Relaxed surfaces of CaPbCl4 (C2/m)

Miller indices refer to the conventional cell with roughly a = 15.0 Å, b = 4.2 Å, c = 7.4 Å, beta = 119.5°. A slab's termination, or an adsorbate's site, needn't be the most stable one. Unless it was free, the lattice is the bulk crystal's, which may come from another functional.

A (100) slab (2 Ca, 8 Cl and 2 Pb atoms), relaxed in RPBE:
12
Lattice="4.1725 0 0 0 7.3411 0 0 0 23.6852" pbc="T T F"
Cl 0 2.425 6.609
Cl 2.086 6.317 6.68
Ca 0 0.11 8.161
Pb 2.086 3.781 8.165
Cl 2.086 1.241 9.646
Cl 0 5.138 9.717
Cl 0 2.782 14.039
Cl 2.086 6.226 13.968
Pb 0 0.242 15.52
Ca 2.086 3.913 15.524
Cl 0 5.047 17.005
Cl 2.086 1.598 17.076

A (100) slab with H added as an adsorbate (4 Ca, 16 Cl, 1 H and 4 Pb atoms, net moment 1 μB), relaxed in RPBE with the first 12 atoms held:
25
Lattice="-8.3449 0 0 -4.1725 -7.3411 0 0 0 23.6852" pbc="T T F"
Cl -8.345 -4.916 5.359
Cl -4.172 -4.916 5.359
Cl -6.259 -1.024 5.43
Cl -2.086 -1.024 5.43
Ca -8.345 -7.231 6.911
Ca -4.172 -7.231 6.911
Pb -6.259 -3.56 6.915
Pb -2.086 -3.56 6.915
Cl -10.431 -6.1 8.396
Cl -6.259 -6.1 8.396
Cl -8.345 -2.203 8.467
Cl -4.172 -2.203 8.467
Cl -4.183 -4.617 12.712
Cl -6.235 -1.535 12.749
Cl -2.131 -1.535 12.748
Cl -8.354 -4.867 12.882
Pb -8.356 -0.049 14.014
Ca -10.486 -3.805 14.343
Ca -6.224 -3.805 14.344
Pb -4.183 -0.116 14.314
H -8.356 -1.63 15.448
Cl -10.516 -6.156 15.787
Cl -6.195 -6.157 15.788
Cl -4.182 -2.621 15.854
Cl -8.355 -3.101 16.202

A (100) slab with H added as an adsorbate (4 Ca, 16 Cl, 1 H and 4 Pb atoms, net moment 1 μB), relaxed in RPBE with the first 12 atoms held:
25
Lattice="-8.3449 0 0 -4.1725 -7.3411 0 0 0 23.6852" pbc="T T F"
Cl -8.345 -4.916 5.359
Cl -4.172 -4.916 5.359
Cl -6.259 -1.024 5.43
Cl -2.086 -1.024 5.43
Ca -8.345 -7.231 6.911
Ca -4.172 -7.231 6.911
Pb -6.259 -3.56 6.915
Pb -2.086 -3.56 6.915
Cl -10.431 -6.1 8.396
Cl -6.259 -6.1 8.396
Cl -8.345 -2.203 8.467
Cl -4.172 -2.203 8.467
Cl -2.338 -1.133 12.644
Cl -6.208 -0.975 12.769
Cl -4.485 -4.367 12.906
Cl -8.412 -4.422 12.954
Pb -4.581 -6.966 14.208
Pb -8.401 -7.032 14.325
Ca -2.28 -3.385 14.318
Ca -6.445 -3.115 14.416
Cl -10.685 -5.724 15.776
Cl -8.624 -2.084 15.797
Cl -4.277 -2.148 15.876
H -6.184 -5.869 16.158
Cl -6.621 -4.905 17.003

A (100) slab with H added as an adsorbate (4 Ca, 16 Cl, 1 H and 4 Pb atoms, net moment 1 μB), relaxed in RPBE with the first 12 atoms held:
25
Lattice="-8.3449 0 0 -4.1725 -7.3411 0 0 0 23.6852" pbc="T T F"
Cl -8.345 -4.916 5.359
Cl -4.172 -4.916 5.359
Cl -6.259 -1.024 5.43
Cl -2.086 -1.024 5.43
Ca -8.345 -7.231 6.911
Ca -4.172 -7.231 6.911
Pb -6.259 -3.56 6.915
Pb -2.086 -3.56 6.915
Cl -10.431 -6.1 8.396
Cl -6.259 -6.1 8.396
Cl -8.345 -2.203 8.467
Cl -4.172 -2.203 8.467
Cl -1.71 -0.979 12.467
H -9.346 -1.979 12.874
Cl -6.454 -0.455 14.997
Cl -8.605 -3.775 15.157
Cl -4.326 -3.796 15.173
Pb -8.262 -6.527 16.404
Pb -4.553 -6.465 16.444
Ca -6.462 -2.668 16.617
Ca -2.298 -3.062 16.943
Cl -6.481 -5.025 18.125
Cl -8.612 -1.574 18.07
Cl -4.314 -1.552 18.073
Cl -10.833 -5.343 18.241

A (100) slab (4 Ca, 16 Cl and 4 Pb atoms), relaxed in RPBE with the first 12 atoms held:
24
Lattice="-8.3449 0 0 -4.1725 -7.3411 0 0 0 23.6852" pbc="T T F"
Cl -8.345 -4.916 5.359
Cl -4.172 -4.916 5.359
Cl -6.259 -1.024 5.43
Cl -2.086 -1.024 5.43
Ca -8.345 -7.231 6.911
Ca -4.172 -7.231 6.911
Pb -6.259 -3.56 6.915
Pb -2.086 -3.56 6.915
Cl -10.431 -6.1 8.396
Cl -6.259 -6.1 8.396
Cl -8.345 -2.203 8.467
Cl -4.172 -2.203 8.467
Cl -6.273 -1.755 12.644
Cl -2.099 -1.755 12.644
Cl -8.358 -5.203 12.716
Cl -4.185 -5.2 12.714
Ca -10.444 -4.072 14.199
Ca -6.271 -4.072 14.199
Pb -8.358 -0.403 14.198
Pb -4.186 -0.4 14.201
Cl -8.358 -2.93 15.679
Cl -4.185 -2.941 15.681
Cl -10.441 -6.383 15.751
Cl -6.276 -6.384 15.751

A (100) slab (3 Ca, 12 Cl and 3 Pb atoms), relaxed in r2SCAN+rVV10:
18
Lattice="4.1725 0 0 0 7.3411 0 0 0 29.354" pbc="T T F"
Cl 0 2.463 7.48
Cl 2.086 6.341 7.537
Ca 0 0.144 8.936
Pb 2.086 3.811 8.97
Cl 2.086 1.262 10.366
Cl 0 5.183 10.414
Cl 2.086 6.19 13.22
Cl 0 2.753 13.258
Pb 0 0.212 14.677
Ca 2.086 3.882 14.677
Cl 2.086 1.574 16.134
Cl 0 5.011 16.096
Cl 0 2.581 18.94
Cl 2.086 6.503 18.988
Ca 0 0.279 20.418
Pb 2.086 3.953 20.384
Cl 2.086 1.423 21.817
Cl 0 5.301 21.874
